Relaxed surfaces of SrCaHf2O6 (P42/nmc)

Miller indices refer to the conventional cell with roughly a = 8.1 Å, c = 8.1 Å. A slab's termination, or an adsorbate's site, needn't be the most stable one. Unless it was free, the lattice is the bulk crystal's, which may come from another functional.

A (100) slab (8 Ca, 16 Hf, 48 O and 8 Sr atoms), relaxed in r2SCAN+rVV10 with the first 28 atoms held:
80
Lattice="8.0635 0 0 0 8.0658 0 0 0 29.8953" pbc="T T F"
O 2.016 0.419 13.417
O 6.048 4.305 13.363
O 0.357 6.049 13.391
O 3.675 6.049 13.391
Hf 0 0 13.748
Hf 4.032 0 13.748
Hf 0 4.033 13.748
Hf 4.032 4.033 13.748
O 4.388 2.016 14.104
O 7.707 2.016 14.104
O 2.016 3.761 14.132
O 6.048 7.647 14.079
Sr 2.016 1.844 15.763
Ca 6.048 2.016 15.763
O 4.363 4.452 15.763
O 7.732 4.452 15.763
Sr 2.016 5.877 15.763
Ca 6.048 6.049 15.763
O 0.384 7.793 15.763
O 3.647 7.793 15.763
O 4.388 2.016 17.423
O 7.707 2.016 17.423
O 2.016 3.761 17.395
O 6.048 7.647 17.448
Hf 0 0 17.779
Hf 4.032 0 17.779
Hf 0 4.033 17.779
Hf 4.032 4.033 17.779
O 4.437 4.339 7.721
O 7.658 4.339 7.721
O 0.399 7.835 7.699
O 3.633 7.835 7.699
Sr 2.016 1.666 7.82
Sr 2.016 5.984 7.849
Ca 6.048 2.65 7.885
Ca 6.048 5.923 7.873
O 2.016 3.669 9.271
O 4.439 2.019 9.376
O 7.656 2.019 9.376
O 6.048 7.512 9.477
Hf 4.076 0.01 9.641
Hf 8.02 0.01 9.641
Hf 0.049 4.057 9.732
Hf 3.983 4.057 9.732
O 2.016 0.429 10.041
O 6.048 4.329 10.028
O 0.439 6.048 10.026
O 3.592 6.048 10.026
O 4.371 0.233 11.73
O 7.724 0.233 11.73
Ca 2.016 2.022 11.745
Sr 6.048 2.177 11.73
O 0.284 3.562 11.732
O 3.748 3.562 11.732
Ca 2.016 6.419 11.737
Sr 6.048 6.226 11.76
O 2.016 0.456 18.14
O 6.048 4.275 18.197
O 0.356 6.049 18.163
O 3.675 6.049 18.163
O 4.438 0.292 19.801
O 7.657 0.292 19.801
Sr 6.048 2.184 19.783
O 0.35 3.597 19.797
O 3.682 3.597 19.797
Sr 6.048 6.132 19.877
Ca 2.016 1.886 20.046
Ca 2.016 6.041 20.011
O 0.042 6.02 21.383
O 3.99 6.02 21.383
O 2.016 8.006 21.395
O 6.048 4.032 21.543
Hf 4.095 0.001 21.71
Hf 8 0.001 21.71
Hf 0.059 3.976 21.707
Hf 3.972 3.976 21.707
O 0.08 1.978 22.026
O 3.952 1.978 22.026
O 2.016 4.167 22.114
O 6.048 7.882 22.165

A (100) slab (8 Ca, 16 Hf, 48 O and 8 Sr atoms), relaxed in r2SCAN+rVV10:
80
Lattice="8.0635 0 0 0 8.0658 0 0 0 31.5269" pbc="T T F"
O 3.652 1.883 7.38
O 3.787 5.904 7.536
Hf 4.049 3.877 7.83
Hf 3.616 7.941 7.893
O 5.844 3.963 8.236
O 1.92 7.774 8.584
O 4.584 0.05 9.572
Ca 1.531 1.813 9.578
O 3.35 3.733 9.642
Sr 6.221 6.102 9.699
O 7.631 0.393 9.81
O 0.331 3.741 9.824
Ca 1.855 5.683 9.759
Sr 6.086 2.161 9.885
O 3.562 6.037 11.288
O 5.956 4.369 11.392
O 0.273 6.07 11.369
O 1.974 0.531 11.46
Hf 3.938 8.013 11.673
Hf 8.021 8.062 11.704
Hf 3.945 4.018 11.77
Hf 8.005 4.009 11.78
O 4.38 2.009 11.91
O 5.973 7.686 12.106
O 7.63 2.037 12.165
O 1.953 3.82 12.219
Ca 5.951 1.669 13.726
O 4.228 4.482 13.721
Ca 5.957 6.019 13.738
O 3.624 7.807 13.684
Sr 1.931 1.837 13.755
O 7.718 4.57 13.795
Sr 1.935 5.88 13.798
O 0.324 7.826 13.791
O 4.275 2.003 15.319
O 7.587 2.017 15.447
O 1.915 3.731 15.415
O 5.969 7.679 15.396
Hf 7.981 0.003 15.771
Hf 3.934 4.018 15.765
Hf 7.966 4.048 15.762
Hf 3.949 8.063 15.756
O 1.937 0.387 16.13
O 5.946 4.335 16.112
O 3.555 6.049 16.08
O 0.244 6.063 16.208
O 4.356 0.24 17.736
Sr 5.967 2.186 17.729
O 3.686 3.496 17.732
O 7.656 0.259 17.843
Ca 1.925 2.047 17.789
O 0.196 3.584 17.806
Sr 5.963 6.229 17.772
Ca 1.919 6.396 17.8
O 5.985 4.246 19.308
O 1.941 0.379 19.421
O 3.598 6.029 19.362
O 0.349 6.057 19.617
Hf 3.973 4.056 19.746
Hf 3.989 0.004 19.823
Hf 7.977 4.048 19.757
Hf 7.97 0.053 19.854
O 1.925 3.696 20.135
O 6.006 7.535 20.067
O 4.304 1.996 20.158
O 7.593 2.029 20.239
Sr 2.054 5.905 21.642
O 4.363 4.324 21.703
O 3.599 7.673 21.716
Sr 2.19 1.964 21.828
Ca 5.886 2.383 21.767
O 7.381 4.332 21.885
Ca 5.562 6.253 21.949
O 0.553 8.016 21.955
O 5.952 0.292 22.943
O 1.812 4.102 23.291
Hf 7.647 0.124 23.634
Hf 0.017 4.188 23.697
O 7.819 2.162 23.991
O 7.683 6.183 24.147

A (001) slab (8 Ca, 16 Hf, 48 O and 8 Sr atoms), relaxed in r2SCAN+rVV10 with the first 29 atoms held:
80
Lattice="8.0635 0 0 0 8.0635 0 0 0 30.1063" pbc="T T F"
Hf 0 0 12.152
Hf 4.032 0 12.152
Hf 0 4.032 12.152
Hf 4.032 4.032 12.152
O 6.048 4.416 12.424
O 6.048 7.679 12.424
O 4.363 2.016 12.57
O 7.732 2.016 12.57
Sr 2.016 2.016 13.996
Ca 6.048 2.016 14.168
O 0.357 4.388 14.168
O 3.675 4.388 14.168
Ca 2.016 6.048 14.168
O 0.357 7.707 14.168
O 3.675 7.707 14.168
Sr 6.048 6.048 14.341
O 6.048 0.331 15.766
O 6.048 3.701 15.766
O 0.384 2.016 15.912
O 3.647 2.016 15.912
Hf 0 0 16.185
Hf 4.032 0 16.185
Hf 0 4.032 16.185
Hf 4.032 4.032 16.185
O 4.416 6.048 16.457
O 7.679 6.048 16.457
O 2.016 4.363 16.603
O 2.016 7.732 16.603
Sr 2.016 2.016 18.029
O 6.048 0.092 7.779
O 6.048 3.94 7.779
O 0.187 2.016 7.963
O 3.845 2.016 7.963
Hf 4.083 0.015 8.216
Hf 8.013 0.015 8.216
Hf 4.083 4.017 8.216
Hf 8.013 4.017 8.216
O 2.016 4.182 8.442
O 2.016 7.913 8.442
O 4.107 6.048 8.503
O 7.988 6.048 8.503
Ca 6.048 2.016 9.761
Sr 2.016 2.016 9.891
Ca 2.016 6.048 9.922
O 4.422 0.343 10.121
O 7.674 0.343 10.121
O 4.422 3.688 10.121
O 7.674 3.688 10.121
Sr 6.048 6.048 10.243
O 0.33 6.048 11.699
O 3.702 6.048 11.699
O 2.016 0.4 11.861
O 2.016 3.632 11.861
Ca 6.048 2.016 18.055
O 4.397 0.34 18.194
O 7.698 0.34 18.194
O 4.397 3.692 18.194
O 7.698 3.692 18.194
Ca 2.016 6.048 18.159
Sr 6.048 6.048 18.346
O 0.36 6.048 19.794
O 3.672 6.048 19.794
O 2.016 0.418 19.962
O 2.016 3.614 19.962
Hf 0.029 4.058 20.258
Hf 4.003 4.058 20.258
Hf 0.029 8.037 20.258
Hf 4.003 8.037 20.258
O 6.048 4.362 20.531
O 6.048 7.734 20.531
O 4.309 2.016 20.612
O 7.786 2.016 20.612
Ca 6.048 2.016 21.877
Sr 2.016 2.016 22.002
Ca 2.016 6.048 22.119
O 0.294 4.367 22.233
O 3.737 4.367 22.233
O 0.294 7.728 22.233
O 3.737 7.728 22.233
Sr 6.048 6.048 22.294

A (101) slab (8 Ca, 16 Hf, 48 O and 8 Sr atoms), relaxed in r2SCAN+rVV10 with the first 32 atoms held:
80
Lattice="8.0635 0 0 0 11.4051 0 0 0 26.3604" pbc="T T F"
O 2.016 5.785 11.26
Sr 2.016 8.435 11.603
Hf 0 0.003 11.725
Hf 4.032 0.003 11.725
Ca 2.016 2.855 11.725
Hf 0 5.706 11.725
Hf 4.032 5.706 11.725
Ca 6.048 8.557 11.725
O 6.048 10.878 11.663
O 2.016 0.534 11.787
Sr 6.048 2.977 11.847
O 6.048 5.627 12.189
O 0.331 3.984 12.854
O 3.701 3.984 12.854
O 0.384 9.791 12.958
O 3.647 9.791 12.958
O 4.388 1.177 13.403
O 7.707 1.177 13.403
O 0.357 6.88 13.403
O 3.675 6.88 13.403
O 6.048 8.496 14.046
O 6.048 3.32 14.497
Sr 2.016 11.287 14.454
Ca 6.048 0.004 14.576
Hf 0 2.855 14.576
Hf 4.032 2.855 14.576
Ca 2.016 5.707 14.576
Hf 0 8.558 14.576
Hf 4.032 8.558 14.576
O 2.016 2.391 14.655
Sr 6.048 5.829 14.698
O 2.016 8.62 15.106
O 0.154 1.003 7.991
O 3.877 1.003 7.991
O 4.184 6.674 7.995
O 7.912 6.674 7.995
O 6.048 3.07 8.388
O 6.048 8.996 8.628
Ca 6.048 5.465 8.674
Sr 2.016 5.678 8.737
O 2.016 8.47 8.792
Ca 2.016 11.284 8.785
Sr 6.048 0.013 8.86
Hf 4.066 2.683 8.918
Hf 8.029 2.683 8.918
Hf 4.105 8.362 8.92
Hf 7.991 8.362 8.92
O 2.016 3.132 9.002
O 4.317 4.554 10.04
O 7.778 4.554 10.04
O 0.249 10.258 10.015
O 3.782 10.258 10.015
O 4.333 1.745 10.612
O 7.762 1.745 10.612
O 4.305 7.518 10.684
O 7.79 7.518 10.684
O 4.332 10.339 15.639
O 7.763 10.339 15.639
O 0.299 4.619 15.684
O 3.733 4.619 15.684
O 4.296 7.338 16.216
O 7.799 7.338 16.216
O 4.293 1.717 16.29
O 7.802 1.717 16.29
O 2.016 0.239 17.34
Sr 2.016 2.735 17.346
Hf 0.028 5.504 17.432
Hf 4.003 5.504 17.432
Hf 4.078 11.226 17.37
Hf 8.017 11.226 17.37
Ca 2.016 8.456 17.468
Ca 6.048 2.682 17.63
O 6.048 5.817 17.679
O 2.016 6.102 17.728
Sr 6.048 8.425 17.713
O 6.048 0.221 17.905
O 4.058 3.801 18.313
O 8.038 3.801 18.313
O 0.141 9.523 18.272
O 3.891 9.523 18.272

A (110) slab (8 Ca, 16 Hf, 48 O and 8 Sr atoms), relaxed in r2SCAN+rVV10 with the first 32 atoms held:
80
Lattice="8.0658 0 0 0 11.4034 0 0 0 26.2977" pbc="T T F"
Hf 0 0 11.705
Hf 4.033 0 11.705
O 6.049 0.504 11.705
Ca 2.016 2.851 11.705
Ca 6.049 2.851 11.705
O 6.049 5.197 11.705
Hf 0 5.702 11.705
Hf 4.033 5.702 11.705
O 2.016 6.206 11.705
Ca 2.016 8.553 11.705
Ca 6.049 8.553 11.705
O 2.016 10.899 11.705
O 3.614 1.66 12.896
O 0.419 4.042 12.896
O 4.452 7.361 12.896
O 7.647 9.744 12.896
O 0.272 1.154 13.402
O 3.761 4.548 13.402
O 7.793 6.855 13.402
O 4.305 10.25 13.402
O 6.049 2.851 14.051
O 2.016 8.553 14.051
Sr 2.189 0 14.555
Sr 6.222 0 14.555
Hf 0 2.851 14.555
Hf 4.033 2.851 14.555
Sr 1.844 5.702 14.555
Sr 5.877 5.702 14.555
Hf 0 8.553 14.555
Hf 4.033 8.553 14.555
O 2.016 2.851 15.06
O 6.049 8.553 15.06
O 7.923 1.06 7.885
O 4.175 4.641 7.885
O 0.142 6.762 7.885
O 3.89 10.343 7.885
O 2.016 2.851 8.521
O 6.049 8.553 8.521
Sr 5.952 0.003 8.77
Sr 2.114 5.705 8.77
Sr 6.146 5.699 8.77
Sr 1.919 11.4 8.77
Hf 0.04 2.661 8.941
Hf 3.993 3.041 8.941
Hf 8.026 8.362 8.941
Hf 4.073 8.743 8.941
O 6.049 2.851 9.188
O 2.016 8.553 9.188
O 3.837 1.116 9.956
O 0.196 4.586 9.956
O 4.229 6.818 9.956
O 7.87 10.287 9.956
O 0.342 1.743 10.644
O 3.691 3.958 10.644
O 7.724 7.445 10.644
O 4.375 9.66 10.644
O 4.256 1.085 15.61
O 7.842 4.617 15.61
O 3.81 6.787 15.61
O 0.223 10.318 15.61
O 7.602 1.627 16.218
O 4.496 4.074 16.218
O 0.464 7.329 16.218
O 3.569 9.776 16.218
Hf 4.012 0.228 17.346
Hf 0.021 5.474 17.346
Hf 4.054 5.929 17.346
Hf 8.045 11.176 17.346
Ca 6.049 2.851 17.446
Ca 2.016 8.553 17.446
O 1.917 0.387 17.502
Ca 2.016 2.851 17.524
O 2.116 5.314 17.502
O 6.148 6.089 17.502
Ca 6.049 8.553 17.524
O 5.95 11.016 17.502
O 4.117 1.933 18.267
O 7.981 3.769 18.267
O 3.948 7.634 18.267
O 0.084 9.471 18.267

A (100) slab (16 Ca, 32 Hf, 96 O and 16 Sr atoms), relaxed in r2SCAN+rVV10 with the first 64 atoms held:
160
Lattice="8.0658 0 0 0 16.1269 0 0 0 31.5269" pbc="T T F"
O 4.305 2.016 13.363
O 6.049 4.388 13.391
O 0.419 6.048 13.417
O 6.049 7.707 13.391
O 4.305 10.079 13.363
O 6.049 12.452 13.391
O 0.419 14.111 13.417
O 6.049 15.77 13.391
Hf 0 0 13.748
Hf 4.033 0 13.748
Hf 0 4.032 13.748
Hf 4.033 4.032 13.748
Hf 0 8.063 13.748
Hf 4.033 8.063 13.748
Hf 0 12.095 13.748
Hf 4.033 12.095 13.748
O 2.016 0.357 14.104
O 7.647 2.016 14.079
O 2.016 3.675 14.104
O 3.761 6.048 14.132
O 2.016 8.42 14.104
O 7.647 10.079 14.079
O 2.016 11.739 14.104
O 3.761 14.111 14.132
O 4.452 0.331 15.763
Ca 2.016 2.016 15.763
Ca 6.049 2.016 15.763
O 4.452 3.701 15.763
O 7.793 4.416 15.763
Sr 1.844 6.048 15.763
Sr 5.877 6.048 15.763
O 7.793 7.679 15.763
O 4.452 8.394 15.763
Ca 2.016 10.079 15.763
Ca 6.049 10.079 15.763
O 4.452 11.764 15.763
O 7.793 12.479 15.763
Sr 1.844 14.111 15.763
Sr 5.877 14.111 15.763
O 7.793 15.743 15.763
O 2.016 0.357 17.423
O 7.647 2.016 17.448
O 2.016 3.675 17.423
O 3.761 6.048 17.395
O 2.016 8.42 17.423
O 7.647 10.079 17.448
O 2.016 11.739 17.423
O 3.761 14.111 17.395
Hf 0 0 17.779
Hf 4.033 0 17.779
Hf 0 4.032 17.779
Hf 4.033 4.032 17.779
Hf 0 8.063 17.779
Hf 4.033 8.063 17.779
Hf 0 12.095 17.779
Hf 4.033 12.095 17.779
O 6.049 4.388 18.136
O 0.419 6.048 18.11
O 6.049 7.707 18.136
O 6.049 12.452 18.136
O 0.419 14.111 18.11
O 6.049 15.77 18.136
O 4.305 2.016 18.164
O 4.305 10.079 18.164
O 4.363 8.726 7.736
O 4.283 11.818 7.713
O 7.753 12.299 7.693
O 7.855 15.506 7.67
Ca 2.636 10.151 7.917
Ca 5.899 10.332 7.89
Sr 1.67 14.042 7.854
Sr 6.062 13.969 7.862
O 3.847 14.203 9.087
O 7.624 9.986 9.332
O 2.031 0.091 9.363
O 2.002 3.777 9.449
O 1.995 8.477 9.367
O 2.017 11.834 9.374
Hf 8.043 0.093 9.484
O 7.692 2.057 9.474
O 3.828 6.027 9.525
Hf 4.101 8.003 9.569
Hf 0.009 11.995 9.662
Hf 4.039 12.213 9.746
Hf 0.044 3.985 9.83
Hf 3.974 4.066 9.84
Hf 0.068 8.065 9.875
Hf 3.979 16.113 9.882
O 4.236 10.171 10.042
O 0.276 14.044 10.042
O 6.008 15.762 9.978
O 4.189 1.986 10.073
O 6.029 4.24 10.086
O 0.219 6.057 10.114
O 6.082 7.877 10.132
O 6.045 12.423 10.053
Ca 6.003 6.062 11.615
O 0.233 0.262 11.709
Sr 2.115 1.963 11.722
Sr 6.219 1.977 11.658
O 0.279 3.63 11.734
O 3.589 4.342 11.743
Ca 2.064 6.112 11.657
O 3.628 7.799 11.724
O 0.347 8.471 11.74
Sr 2.267 10.104 11.72
Sr 6.154 10.074 11.714
O 0.237 11.686 11.734
O 3.535 12.475 11.736
Ca 1.886 14.141 11.687
Ca 6.466 14.143 11.678
O 3.548 15.786 11.742
O 0.347 0.407 19.787
Sr 2.267 2.04 19.807
Sr 6.154 2.011 19.813
O 0.237 3.622 19.793
O 3.535 4.412 19.791
Ca 1.886 6.077 19.84
Ca 6.466 6.079 19.849
O 3.548 7.723 19.785
O 0.233 8.326 19.818
Sr 2.115 10.026 19.804
O 0.279 11.693 19.793
O 3.589 12.405 19.784
O 3.628 15.863 19.803
Sr 6.219 10.041 19.869
Ca 6.003 14.126 19.912
Ca 2.064 14.176 19.87
O 6.029 12.303 21.441
O 0.219 14.121 21.413
O 6.082 15.941 21.395
O 4.236 2.107 21.485
O 6.045 4.36 21.474
O 0.276 5.981 21.484
O 6.008 7.698 21.549
O 4.189 10.05 21.454
Hf 3.979 8.05 21.645
Hf 0.068 0.001 21.651
Hf 0.044 12.049 21.697
Hf 3.974 12.129 21.687
Hf 4.039 4.149 21.781
Hf 0.009 3.932 21.865
Hf 8.043 8.157 22.043
O 3.828 14.091 22.002
Hf 4.101 16.067 21.958
O 7.692 10.121 22.053
O 2.002 11.84 22.078
O 1.995 0.413 22.16
O 7.624 1.923 22.195
O 2.017 3.77 22.153
O 2.031 8.155 22.163
O 3.847 6.14 22.44
Ca 2.636 2.088 23.61
Ca 5.899 2.268 23.637
Sr 6.062 5.906 23.664
Sr 1.67 5.978 23.673
O 4.363 0.662 23.791
O 4.283 3.755 23.813
O 7.753 4.236 23.834
O 7.855 7.442 23.857
